Relaxed structures from a DFT study of an O vacancy in amorphous In-Ga-Zn oxide (In:Ga:Zn = 4:1:1)

They can include metastable forms and reference structures, such as a clean host or a free molecule. Learned potentials proposed many of the starting structures, and made any amorphous part.

A periodic cell (Ga12In48O101Zn12), relaxed in HSE06:
173
Lattice="13.1745 0 0 0 13.1745 0 0 0 13.1745" pbc="T T T"
O 6.947 9.385 0.018
In 7.724 0.326 0.211
In 10.258 3.804 0.235
In 5.654 11.025 0.298
Ga 2.914 0.153 0.426
Zn 3.652 8.648 0.353
O 1.215 12.691 0.437
O 7.848 6.645 0.531
Ga 10.959 7.179 0.52
O 1.292 3.438 0.751
O 12.759 7.266 0.761
Ga 10.735 10.718 0.869
O 4.906 6.997 1.01
Ga 6.548 7.886 0.979
O 6.242 1.819 1.125
In 0.545 5.458 1.171
O 12.633 10.375 1.166
O 2.108 9.7 1.284
O 3.476 1.635 1.382
O 8.941 1.556 1.432
Zn 12.883 2.535 1.351
O 4.075 12.205 1.361
O 11.234 12.471 1.428
O 3.735 4.59 1.463
O 6.973 12.234 1.736
O 11.993 4.326 1.779
O 4.791 9.688 1.832
Ga 2.717 3.15 2.033
O 9.23 4.313 1.975
In 0.038 12.366 2.114
Zn 5.364 0.356 2.199
In 7.611 2.991 2.224
O 10.207 7.244 2.198
In 0.496 8.62 2.189
O 1.646 6.737 2.336
O 9.708 10.215 2.353
Ga 3.226 10.812 2.364
In 10.464 0.806 2.568
In 8.411 6.293 2.584
O 12.65 1.199 2.736
In 4.95 5.585 2.767
O 6.954 7.904 2.792
Zn 8.313 11.48 2.979
O 6.861 4.935 3.114
O 1.806 11.994 3.149
Ga 10.341 8.755 3.287
O 1.632 3.112 3.527
In 10.807 4.27 3.531
O 12.133 8.821 3.593
In 5.586 9.237 3.71
O 4.305 3.68 3.903
O 10.205 2.324 3.994
Ga 2.305 6.889 4.049
O 4.265 7.205 3.954
O 4.887 0.563 4.064
O 9.552 12.774 4.096
O 7.168 2.503 4.231
O 1.595 8.574 4.245
O 3.946 10.741 4.159
O 6.984 10.827 4.343
O 9.392 5.525 4.476
In 0.06 2.083 4.587
Ga 5.326 2.33 4.621
O 9.288 8.405 4.724
In 2.75 12.817 4.801
O 12.406 3.993 4.862
In 2.524 4.413 4.937
In 8.86 1.417 5.288
In 7.735 4.6 5.327
Zn 2.524 9.844 5.324
Zn 12.682 8.606 5.415
In 5.867 12.226 5.472
O 12.533 0.325 5.564
O 6.142 8.59 5.741
In 10.912 12.155 5.68
O 1.775 1.281 5.761
In 8.052 9.627 5.84
In 4.981 6.894 5.894
O 5.934 5.152 6.126
Zn 9.752 7.032 6.118
O 11.831 10.362 6.212
O 1.697 11.497 6.205
O 7.269 0.384 6.265
Zn 12.212 5.203 6.314
O 5.15 2.352 6.448
O 11.713 7.129 6.413
O 4.156 12.88 6.428
O 8.387 3.057 6.614
O 9.295 11.101 6.614
O 9.93 0.482 6.912
O 2.683 3.792 6.88
O 0.952 8.631 6.947
O 3.752 9.748 6.924
Ga 0.495 0.512 7.118
O 3.399 7.052 7.106
O 8.479 5.822 7.194
O 6.658 10.955 7.267
In 3.336 1.889 7.357
O 9.033 8.554 7.479
In 0.257 10.544 7.548
In 6.777 2.085 7.642
O 0.569 5.5 7.567
In 5.605 9.28 7.812
In 3.183 11.704 7.792
O 12.782 1.985 7.918
In 8.201 12.435 7.863
O 11.297 4.611 7.957
Zn 6.332 5.388 8.033
Ga 2.634 8.561 8.02
In 12.938 7.339 8.25
In 10.303 10.057 8.219
O 12.702 12.416 8.226
O 2.054 0.413 8.281
In 9.325 4.249 8.289
In 2.627 5.418 8.254
In 11.012 1.054 8.541
O 6.401 7.4 8.472
In 13.07 3.857 8.791
O 12.154 9.348 8.853
O 2.007 10.241 8.853
O 6.931 3.716 9.01
O 7.119 0.624 9.112
In 8.489 7.435 9.117
O 4.571 5.38 9.15
O 1.835 7.301 9.21
O 9.74 11.903 9.228
O 9.604 2.428 9.261
O 4.153 1.887 9.364
O 4.355 8.93 9.471
O 4.158 12.115 9.639
O 1.755 4.151 9.71
O 9.267 5.677 10.001
Zn 13.026 12.22 10.147
O 9.719 9.056 10.168
In 2.492 0.644 10.348
In 5.092 3.671 10.274
In 5.246 7.189 10.347
O 12.418 6.982 10.352
In 5.535 0.261 10.535
O 11.672 0.585 10.503
In 3.223 10.447 10.577
In 8.166 2.277 10.72
O 12.187 3.786 10.743
Zn 11.151 5.523 10.757
O 7.447 7.668 10.986
In 11.804 9.011 10.967
O 1.599 11.942 10.98
In 1.41 7.218 11.22
In 10.185 12.316 11.239
O 0.968 1.782 11.311
O 6.157 2.14 11.358
Ga 12.293 2.059 11.42
O 12.001 11.125 11.437
O 5.845 5.451 11.539
O 0.734 9.096 11.61
In 1.708 3.667 11.725
O 8.946 0.688 11.771
O 3.564 7.374 11.792
In 7.975 5.709 11.851
O 3.754 0.646 12.026
O 3.797 3.647 11.985
In 8.64 9.218 12.011
O 6.403 12.41 12.119
O 8.568 3.736 12.176
O 3.997 10.222 12.397
O 1.594 5.618 12.478
O 10.488 5.762 12.622
In 0.775 10.829 12.699
In 4.045 5.597 12.817
O 10.588 8.772 12.823
O 9.398 11.13 12.757
Zn 4.818 2.222 12.974
O 11.588 2.242 13.091

A periodic cell (Ga12In48O101Zn12), relaxed in r2SCAN:
173
Lattice="13.1745 0 0 0 13.1745 0 0 0 13.1745" pbc="T T T"
O 7.039 9.449 0.129
In 7.767 0.32 0.173
In 10.273 3.747 0.272
Zn 3.628 8.679 0.325
In 5.665 11.042 0.329
O 1.208 12.699 0.432
Ga 2.901 0.183 0.469
Ga 10.968 7.152 0.527
O 7.764 6.53 0.598
O 1.381 3.424 0.78
O 12.766 7.204 0.805
Ga 10.743 10.672 0.847
O 4.863 7.137 0.853
Ga 6.578 7.9 0.918
O 6.24 1.769 1.073
O 12.649 10.337 1.168
O 8.989 1.644 1.346
Zn 12.978 2.504 1.35
In 0.562 5.392 1.287
O 2.122 9.697 1.268
O 3.496 1.647 1.427
O 4.073 12.211 1.363
O 11.23 12.43 1.374
O 3.841 4.67 1.556
O 7.003 12.255 1.731
O 11.961 4.259 1.795
O 4.793 9.72 1.881
O 9.196 4.315 2.008
In 0.036 12.319 2.111
Zn 5.388 0.339 2.186
In 7.543 3.007 2.157
Ga 2.86 3.182 2.196
O 10.187 7.209 2.2
In 0.486 8.61 2.188
O 9.688 10.18 2.323
Ga 3.25 10.82 2.392
In 10.464 0.794 2.484
O 1.583 6.691 2.503
In 5.07 5.932 2.635
In 8.387 6.258 2.646
O 12.648 1.141 2.688
O 6.771 7.7 2.779
Zn 8.305 11.448 2.968
O 6.763 4.851 3.172
O 1.814 11.965 3.157
Ga 10.323 8.734 3.278
O 1.411 3.231 3.429
In 10.733 4.285 3.56
O 12.11 8.828 3.601
In 5.546 9.192 3.778
O 4.076 3.232 3.861
O 4.263 7.394 3.911
O 10.377 2.254 4.026
O 9.53 12.764 4.027
O 4.858 0.394 4.058
O 7.136 2.26 4.069
Ga 2.382 7.08 4.084
O 1.595 8.734 4.193
O 3.988 10.826 4.224
O 6.995 10.746 4.313
In 12.972 2.097 4.542
O 9.285 5.514 4.55
Ga 5.353 2.136 4.582
O 9.222 8.353 4.671
In 2.759 12.913 4.769
O 12.342 4.063 4.885
In 8.814 1.417 5.201
In 2.452 3.724 5.153
O 2.801 5.746 5.241
Zn 2.49 9.972 5.317
In 7.462 4.774 5.411
Zn 12.675 8.641 5.408
In 5.806 12.1 5.477
O 12.539 0.313 5.571
In 10.87 12.164 5.631
O 1.773 1.438 5.662
O 6.151 8.388 5.729
In 4.926 6.439 5.793
In 7.997 9.551 5.857
Zn 9.725 7.017 6.084
O 7.205 0.357 6.229
O 11.807 10.379 6.224
O 1.678 11.644 6.208
Zn 12.19 5.254 6.322
O 5.209 2.542 6.393
O 11.689 7.172 6.393
O 8.318 3.121 6.47
O 4.169 13.026 6.495
O 9.257 11.07 6.564
O 9.885 0.494 6.842
O 0.979 8.672 6.871
O 3.714 9.875 6.879
Ga 0.525 0.579 7.1
O 2.614 3.638 7.196
O 8.31 5.806 7.197
O 6.594 10.86 7.215
O 3.761 7.237 7.312
In 3.506 1.8 7.458
O 0.598 5.522 7.505
O 9.097 8.492 7.465
In 0.267 10.596 7.527
In 6.83 2.077 7.608
In 5.502 9.063 7.663
In 3.199 11.752 7.805
In 8.158 12.393 7.812
O 12.765 2.048 7.87
O 11.294 4.733 8.002
Ga 2.64 8.638 7.998
Zn 6.407 5.489 8.103
In 9.318 4.255 8.237
In 2.663 5.522 8.203
In 12.939 7.358 8.221
In 10.346 10.064 8.152
O 12.7 12.471 8.221
O 2.044 0.455 8.288
In 11.021 0.992 8.494
O 6.496 7.414 8.626
In 13.112 3.909 8.796
O 12.197 9.354 8.837
O 1.982 10.29 8.837
O 6.984 3.725 8.98
O 7.127 0.606 9.088
O 4.627 5.336 9.081
O 1.802 7.376 9.134
O 9.59 2.4 9.151
In 8.555 7.515 9.215
O 9.79 11.947 9.154
O 4.226 1.866 9.443
O 4.352 8.984 9.454
O 4.112 12.168 9.68
O 1.656 4.557 9.881
O 9.261 5.673 9.983
Zn 13.051 12.221 10.138
O 9.766 9.123 10.16
In 5.157 3.691 10.296
In 2.512 0.614 10.384
O 12.412 6.962 10.353
In 5.228 7.226 10.362
O 11.701 0.58 10.484
In 5.56 0.268 10.551
In 3.219 10.427 10.576
In 8.206 2.283 10.679
O 12.14 3.773 10.718
Zn 11.133 5.498 10.742
In 11.859 9.007 10.963
O 1.601 11.925 10.998
O 7.531 7.703 11.117
O 0.989 1.836 11.223
In 1.394 7.1 11.156
In 10.22 12.307 11.201
O 6.209 2.147 11.376
Ga 12.304 2.058 11.4
O 12.032 11.113 11.431
O 5.863 5.468 11.523
O 0.791 9.044 11.604
O 8.993 0.694 11.73
O 3.537 7.349 11.689
In 1.713 3.697 11.785
In 8.021 5.698 11.876
O 3.817 3.638 11.993
In 8.677 9.277 12.026
O 3.768 0.652 12.07
O 6.447 12.376 12.098
O 8.595 3.709 12.18
O 4.048 10.209 12.387
O 1.664 5.657 12.616
O 10.444 5.754 12.621
In 0.821 10.791 12.709
O 9.403 11.166 12.749
In 3.999 5.597 12.807
O 10.625 8.787 12.858
Zn 4.81 2.216 12.978
O 11.657 2.208 13.098

A periodic cell (Ga12In48O101Zn12), relaxed in HSE06:
173
Lattice="13.1745 0 0 0 13.1745 0 0 0 13.1745" pbc="T T T"
O 7.055 9.442 0.124
In 7.76 0.305 0.177
In 10.285 3.793 0.257
In 5.673 11.029 0.322
Zn 3.637 8.695 0.352
O 1.227 12.69 0.432
Ga 2.917 0.181 0.461
Ga 10.972 7.174 0.529
O 7.722 6.479 0.596
O 1.379 3.459 0.79
O 4.871 7.142 0.847
O 12.76 7.22 0.829
Ga 6.591 7.893 0.908
Ga 10.759 10.699 0.869
O 6.247 1.76 1.073
O 12.661 10.362 1.169
In 0.559 5.416 1.268
O 2.129 9.696 1.298
O 8.974 1.582 1.363
O 3.487 1.663 1.395
Zn 12.962 2.542 1.355
O 4.079 12.208 1.356
O 11.254 12.442 1.419
O 3.855 4.688 1.559
O 7.009 12.232 1.722
O 11.959 4.297 1.804
O 4.814 9.73 1.88
O 9.195 4.28 1.989
In 0.059 12.353 2.109
Zn 5.411 0.311 2.192
In 7.566 2.96 2.176
Ga 2.87 3.192 2.181
O 10.135 7.241 2.17
In 0.485 8.623 2.196
O 9.7 10.193 2.331
Ga 3.254 10.826 2.394
In 10.458 0.788 2.515
O 1.593 6.704 2.472
In 5.108 5.936 2.622
In 8.387 6.218 2.615
O 12.645 1.171 2.697
O 6.782 7.686 2.769
Zn 8.306 11.45 2.987
O 6.773 4.831 3.18
O 1.821 11.996 3.158
Ga 10.31 8.734 3.278
O 1.455 3.221 3.449
In 10.729 4.255 3.561
O 12.099 8.801 3.589
O 4.108 3.207 3.844
In 5.556 9.187 3.77
O 4.281 7.387 3.893
O 10.293 2.259 4.005
Ga 2.396 7.077 4.047
O 4.859 0.359 4.065
O 7.128 2.193 4.053
O 9.545 12.755 4.057
O 1.574 8.703 4.215
O 3.966 10.785 4.212
O 6.984 10.747 4.332
In 13.052 2.09 4.544
O 9.291 5.511 4.512
Ga 5.359 2.101 4.584
O 9.239 8.385 4.702
In 2.765 12.885 4.788
O 12.325 4.014 4.882
In 2.527 3.731 5.133
In 8.802 1.409 5.215
O 2.819 5.75 5.203
Zn 2.492 9.944 5.329
In 7.479 4.804 5.408
Zn 12.666 8.643 5.406
In 5.819 12.1 5.504
O 12.533 0.337 5.581
O 1.784 1.411 5.671
O 6.144 8.402 5.736
In 10.876 12.175 5.659
In 4.911 6.454 5.789
In 7.997 9.561 5.875
Zn 9.732 7.039 6.101
O 7.216 0.345 6.245
O 11.819 10.396 6.22
O 1.682 11.622 6.215
Zn 12.204 5.236 6.31
O 5.204 2.482 6.394
O 11.7 7.159 6.401
O 8.286 3.127 6.453
O 4.165 12.991 6.498
O 9.262 11.073 6.587
O 9.889 0.499 6.86
O 0.98 8.673 6.9
O 3.714 9.861 6.902
Ga 0.518 0.573 7.11
O 2.66 3.644 7.158
O 8.324 5.809 7.174
O 6.601 10.851 7.228
O 3.741 7.213 7.32
In 3.499 1.792 7.462
O 0.587 5.517 7.523
O 9.082 8.505 7.495
In 0.267 10.589 7.533
In 6.832 2.082 7.61
In 5.505 9.065 7.668
In 3.186 11.74 7.81
In 8.159 12.395 7.828
O 12.773 2.035 7.901
O 11.283 4.671 7.958
Ga 2.645 8.628 8.023
Zn 6.403 5.499 8.099
In 9.308 4.271 8.23
In 2.643 5.499 8.209
In 12.948 7.363 8.219
In 10.336 10.071 8.168
O 12.709 12.462 8.218
O 2.048 0.453 8.291
In 11.009 1.044 8.493
O 6.49 7.419 8.655
In 13.091 3.905 8.795
O 12.185 9.359 8.828
O 1.987 10.287 8.855
O 6.943 3.738 8.956
O 7.101 0.601 9.073
O 9.534 2.408 9.132
O 4.598 5.339 9.093
O 1.802 7.355 9.154
In 8.551 7.54 9.244
O 9.764 11.934 9.17
O 4.205 1.871 9.446
O 4.337 8.975 9.449
O 4.122 12.171 9.67
O 1.665 4.461 9.843
O 9.259 5.686 9.958
Zn 13.046 12.24 10.131
O 9.774 9.147 10.168
In 5.145 3.691 10.287
O 12.407 6.98 10.335
In 5.147 7.185 10.316
In 2.506 0.627 10.384
In 5.559 0.275 10.547
O 11.678 0.606 10.473
In 3.245 10.455 10.574
In 8.209 2.285 10.698
O 12.108 3.774 10.691
Zn 11.126 5.519 10.74
In 11.85 9.024 10.95
O 1.605 11.937 10.994
O 7.601 7.704 11.146
O 0.985 1.842 11.249
In 1.381 7.139 11.171
In 10.213 12.315 11.191
Ga 12.302 2.076 11.395
O 6.209 2.16 11.352
O 12.031 11.134 11.418
O 5.853 5.49 11.5
O 0.752 9.054 11.629
O 8.966 0.678 11.724
O 3.518 7.331 11.693
In 1.728 3.7 11.779
In 7.999 5.704 11.859
O 3.824 3.659 11.995
In 8.707 9.286 12.042
O 3.765 0.655 12.055
O 8.624 3.735 12.148
O 6.424 12.388 12.106
O 4.061 10.198 12.376
O 1.625 5.655 12.576
O 10.464 5.774 12.622
In 0.79 10.815 12.693
O 9.438 11.173 12.75
In 4.005 5.606 12.812
O 10.643 8.796 12.847
Zn 4.815 2.214 12.975
O 11.654 2.26 13.087
